Relaxed crystal structures

YCuZn4 (P-6m2), relaxed in r2SCAN:
{"group": "P-6m2", "cell": {"a": 5.182, "c": 4.144}, "sites": [["Y", "1a", 0, 0, 0], ["Cu", "1c", "1/3", "2/3", 0], ["Zn", "1e", "2/3", "1/3", 0], ["Zn", "3k", 0.498, 0.502, 0.5]]}

YCoZn4 (P-6m2), relaxed in r2SCAN:
{"group": "P-6m2", "cell": {"a": 5.141, "c": 4.174}, "sites": [["Y", "1a", 0, 0, 0], ["Co", "1c", "1/3", "2/3", 0], ["Zn", "1e", "2/3", "1/3", 0], ["Zn", "3k", 0.4967, 0.5033, 0.5]]}

YBeZn4 (P-6m2), relaxed in r2SCAN:
{"group": "P-6m2", "cell": {"a": 5.202, "c": 3.979}, "sites": [["Y", "1a", 0, 0, 0], ["Be", "1c", "1/3", "2/3", 0], ["Zn", "1e", "2/3", "1/3", 0], ["Zn", "3k", 0.495, 0.505, 0.5]]}

YNiZn4 (Cmmm), relaxed in r2SCAN:
{"group": "Cmmm", "cell": {"a": 5.301, "b": 8.743, "c": 4.099}, "sites": [["Y", "2a", 0, 0, 0], ["Ni", "2c", 0.5, 0, 0.5], ["Zn", "4i", 0, 0.3463, 0], ["Zn", "4f", 0.25, 0.25, 0.5]]}

YNiZn4 (Cmcm), relaxed in r2SCAN:
{"group": "Cmcm", "cell": {"a": 3.906, "b": 15.184, "c": 6.62}, "sites": [["Y", "4c", 0, 0.1227, 0.25], ["Ni", "4c", 0, 0.7638, 0.25], ["Zn", "4c", 0, 0.9232, 0.25], ["Zn", "4b", 0, 0.5, 0], ["Zn", "8f", 0, 0.3187, 0.0609]]}

YNiZn4 (Cccm), relaxed in r2SCAN:
{"group": "Cccm", "cell": {"a": 5.089, "b": 9.07, "c": 8.208}, "sites": [["Y", "4a", 0, 0, 0.25], ["Ni", "4e", 0.25, 0.25, 0], ["Zn", "8h", 0, 0.3252, 0.25], ["Zn", "4d", 0, 0.5, 0], ["Zn", "4f", 0.25, 0.75, 0]]}

YNiHgZn3 (R3m), relaxed in r2SCAN:
{"group": "R3m", "cell": {"a": 5.225, "c": 12.527}, "sites": [["Y", "3a", 0, 0, 0], ["Hg", "3a", 0, 0, 0.256], ["Ni", "3a", 0, 0, 0.629], ["Zn", "9b", 0.4989, 0.5011, 0.1276]]}

YNiAuZn3 (R3m), relaxed in r2SCAN:
{"group": "R3m", "cell": {"a": 5.131, "c": 12.223}, "sites": [["Y", "3a", 0, 0, 0], ["Au", "3a", 0, 0, 0.253], ["Ni", "3a", 0, 0, 0.6285], ["Zn", "9b", 0.4972, 0.5028, 0.1267]]}

YCoZn4 (R3m), relaxed in r2SCAN:
{"group": "R3m", "cell": {"a": 5.118, "c": 12.23}, "sites": [["Y", "3a", 0, 0, 0], ["Zn", "3a", 0, 0, 0.2605], ["Co", "3a", 0, 0, 0.6275], ["Zn", "9b", 0.4978, 0.5022, 0.1268]]}

YCoCdZn3 (R3m), relaxed in r2SCAN:
{"group": "R3m", "cell": {"a": 5.2, "c": 12.47}, "sites": [["Y", "3a", 0, 0, 0], ["Cd", "3a", 0, 0, 0.257], ["Co", "3a", 0, 0, 0.6285], ["Zn", "9b", 0.4984, 0.5016, 0.1273]]}

YRhHgZn3 (R3m), relaxed in r2SCAN:
{"group": "R3m", "cell": {"a": 5.238, "c": 12.76}, "sites": [["Y", "3a", 0, 0, 0], ["Hg", "3a", 0, 0, 0.2534], ["Rh", "3a", 0, 0, 0.6299], ["Zn", "9b", 0.498, 0.502, 0.1283]]}

Y2NiRuHg2Zn6 (R3m), relaxed in r2SCAN:
{"group": "R3m", "cell": {"a": 5.232, "c": 25.225}, "sites": [["Y", "3a", 0, 0, 0], ["Y", "3a", 0, 0, 0.5008], ["Hg", "3a", 0, 0, 0.1289], ["Hg", "3a", 0, 0, 0.6273], ["Ru", "3a", 0, 0, 0.3152], ["Ni", "3a", 0, 0, 0.815], ["Zn", "9b", 0.5029, 0.4971, 0.0648], ["Zn", "9b", 0.5012, 0.4988, 0.5636]]}

Y2Rh2Hg3Zn5 (Pm), relaxed in r2SCAN:
{"group": "Pm", "cell": {"a": 5.387, "b": 5.254, "c": 7.433, "beta": 91.05}, "sites": [["Y", "1a", 0, 0, 0], ["Y", "1b", 0.5184, 0.5, 0.499], ["Hg", "1a", 0.5099, 0, 0.2409], ["Hg", "1b", 0.0396, 0.5, 0.7582], ["Hg", "1a", 0.7718, 0, 0.6244], ["Rh", "1a", 0.2727, 0, 0.6252], ["Rh", "1b", 0.7707, 0.5, 0.1282], ["Zn", "1b", 0.2683, 0.5, 0.127], ["Zn", "2c", 0.0302, 0.2524, 0.373], ["Zn", "2c", 0.5024, 0.2532, 0.8859]]}

YNiZn4 (P63/mmc), relaxed in r2SCAN:
{"group": "P6_3/mmc", "cell": {"a": 5.118, "c": 8.316}, "sites": [["Y", "2b", 0, 0, 0.25], ["Ni", "2c", "1/3", "2/3", 0.25], ["Zn", "2d", "1/3", "2/3", 0.75], ["Zn", "6g", 0.5, 0, 0]]}

YNiZn4 (P-6m2), relaxed in r2SCAN:
{"group": "P-6m2", "cell": {"a": 8.979, "c": 4.118}, "sites": [["Y", "1a", 0, 0, 0], ["Y", "1d", "1/3", "2/3", 0.5], ["Y", "1f", "2/3", "1/3", 0.5], ["Ni", "3j", 0.1796, 0.8204, 0], ["Zn", "3j", 0.8102, 0.1898, 0], ["Zn", "3j", 0.4931, 0.5069, 0], ["Zn", "6m", 0.2925, -0.0055, 0.5]]}
